Relaxed structures: SrHf0.5Sn0.5O3/SrHf0.75Sn0.25O3 on BaHf0.75Sn0.25O3(001)

Each layer is strained to the substrate's lattice, and an alloy is one ordered cell. In a superlattice, the layers' middles were held while the interfaces relaxed.

Bulk SrHf0.5Sn0.5O3, strained in its (001) plane, started from a⁻a⁻c⁺ tilts (SrHf0.5Sn0.5O3), relaxed in r2SCAN:
{"group": "P2_1/c", "cell": {"a": 5.891, "b": 5.891, "c": 9.939, "beta": 126.34}, "sites": [["Hf", "2a", 0, 0, 0], ["O", "4e", 0.1814, 0.0124, 0.2516], ["O", "4e", 0.2658, 0.7296, 0.036], ["O", "4e", 0.3064, 0.2294, 0.0358], ["Sn", "2d", 0.5, 0, 0.5], ["Sr", "4e", 0.2554, 0.0207, 0.7503]]}

Bulk SrHf0.5Sn0.5O3, strained in its (001) plane, started from a⁻a⁻c⁻ tilts (SrHf0.5Sn0.5O3), relaxed in r2SCAN:
{"group": "P-1", "cell": {"a": 5.775, "b": 5.775, "c": 5.777, "alpha": 92.31, "beta": 118.67, "gamma": 118.66}, "sites": [["Hf", "1a", 0, 0, 0], ["O", "2i", 0.0005, 0.7876, 0.2879], ["O", "2i", 0.0723, 0.7484, 0.8207], ["O", "2i", 0.4997, 0.7124, 0.7122], ["Sn", "1g", 0, 0.5, 0.5], ["Sr", "2i", 0.4937, 0.2497, 0.7434]]}

Bulk SrHf0.75Sn0.25O3, strained in its (001) plane, started from a⁻a⁻c⁻ tilts (SrHf0.75Sn0.25O3), relaxed in r2SCAN:
{"group": "P-1", "cell": {"a": 5.891, "b": 5.891, "c": 8.044, "alpha": 90.0, "beta": 90.05, "gamma": 90.0}, "sites": [["Hf", "1a", 0, 0, 0], ["Hf", "1b", 0, 0, 0.5], ["Hf", "1e", 0.5, 0.5, 0], ["O", "2i", 0.014, 0.0718, 0.7499], ["O", "2i", 0.2268, 0.7267, 0.9639], ["O", "2i", 0.2299, 0.7295, 0.5369], ["O", "2i", 0.2705, 0.2301, 0.4622], ["O", "2i", 0.2737, 0.2269, 0.0367], ["O", "2i", 0.4872, 0.572, 0.2516], ["Sn", "1h", 0.5, 0.5, 0.5], ["Sr", "2i", 0.0218, 0.4956, 0.2514], ["Sr", "2i", 0.4788, 0.9938, 0.749]]}

A superlattice of the two layers (16 Hf, 72 O, 8 Sn and 24 Sr atoms), relaxed in r2SCAN:
120
Lattice="5.891 0 0 0 5.891 0 -0.0005 0.0221 48.1619" pbc="T T T"
O 4.283 1.334 0.278
O 4.558 4.274 0.285
O 0.425 0.074 2.016
Sr 5.866 2.815 2.014
O 2.527 3.022 1.995
Sr 2.982 5.768 2.01
O 4.301 1.355 3.709
O 4.538 4.298 3.711
Hf 2.943 2.947 4.006
Sn 0.002 5.89 4.003
O 1.352 1.593 4.295
O 1.592 4.539 4.301
Sr 2.915 0.123 6.012
O 3.362 2.872 6.022
Sr 0.029 3.067 6.006
O 5.474 5.817 5.991
O 1.352 1.593 7.718
O 1.593 4.54 7.72
Sn 2.944 2.946 8.006
Hf 5.89 5.891 8.006
O 4.295 1.351 8.292
O 4.536 4.298 8.295
O 0.412 0.073 10.02
Sr 5.86 2.824 10.01
O 2.53 3.018 9.995
Sr 2.973 5.769 10.005
O 4.297 1.352 11.721
O 4.538 4.297 11.723
Hf 2.943 2.946 12.009
Sn 5.889 5.891 12.009
O 1.349 1.594 12.295
O 1.59 4.539 12.298
Sr 2.913 0.122 14.013
O 3.357 2.873 14.023
Sr 0.027 3.067 14.008
O 5.475 5.818 13.998
O 1.35 1.592 15.722
O 1.592 4.54 15.723
Sn 2.942 2.945 16.011
Hf 5.889 5.891 16.012
O 4.294 1.351 16.298
O 4.535 4.298 16.3
O 0.413 0.072 18.027
Sr 5.857 2.823 18.013
O 2.525 3.018 17.997
Sr 2.973 5.768 18.006
O 4.295 1.352 19.718
O 4.534 4.298 19.724
Hf 2.943 2.944 20.013
Sn 5.885 5.892 20.016
O 1.348 1.593 20.309
O 1.586 4.536 20.311
Sr 2.905 0.124 22.013
O 3.359 2.867 22.026
Sr 0.021 3.077 22.008
O 5.462 5.816 22.005
O 1.329 1.617 23.738
O 1.603 4.557 23.743
Hf 2.939 2.946 24.039
Hf 5.885 5.896 24.028
O 4.274 1.334 24.328
O 4.549 4.285 24.322
O 0.418 0.085 26.036
Sr 5.85 2.826 26.049
O 2.516 3.026 26.063
Sr 2.968 5.765 26.055
O 4.534 4.303 27.749
O 4.295 1.36 27.756
Sn 2.943 2.951 28.055
Hf 5.888 5.897 28.051
O 1.353 1.598 28.356
O 1.591 4.544 28.351
Sr 2.917 0.136 30.051
O 3.368 2.877 30.05
Sr 0.034 3.078 30.053
O 5.465 5.816 30.06
O 1.333 1.621 31.778
O 1.608 4.564 31.782
Hf 2.943 2.954 32.073
Hf 5.888 5.899 32.073
O 4.277 1.344 32.363
O 4.552 4.287 32.367
O 0.42 0.092 34.085
Sr 5.852 2.83 34.092
O 2.519 3.031 34.096
Sr 2.969 5.771 34.095
O 4.295 1.366 35.798
O 4.533 4.309 35.791
Sn 2.943 2.957 36.095
Hf 5.889 5.903 36.095
O 1.353 1.606 36.398
O 1.592 4.549 36.392
Sr 2.918 0.143 38.095
O 3.367 2.884 38.093
Sr 0.035 3.085 38.097
O 5.467 5.823 38.105
O 1.335 1.627 39.82
O 1.609 4.57 39.824
Hf 2.944 2.96 40.115
Hf 5.89 5.906 40.116
O 4.279 1.351 40.406
O 4.553 4.294 40.41
O 0.423 0.098 42.126
Sr 5.852 2.836 42.133
O 2.518 3.036 42.136
Sr 2.97 5.778 42.135
O 4.296 1.371 43.834
O 4.533 4.317 43.829
Sn 2.943 2.963 44.131
Hf 5.889 5.908 44.135
O 1.353 1.61 44.437
O 1.59 4.553 44.43
Sr 2.918 0.15 46.13
O 3.371 2.888 46.122
Sr 0.037 3.09 46.136
O 5.467 5.829 46.149
O 1.338 1.628 47.861
O 1.612 4.578 47.855
Hf 2.948 2.969 48.145
Hf 0.001 5.91 48.156
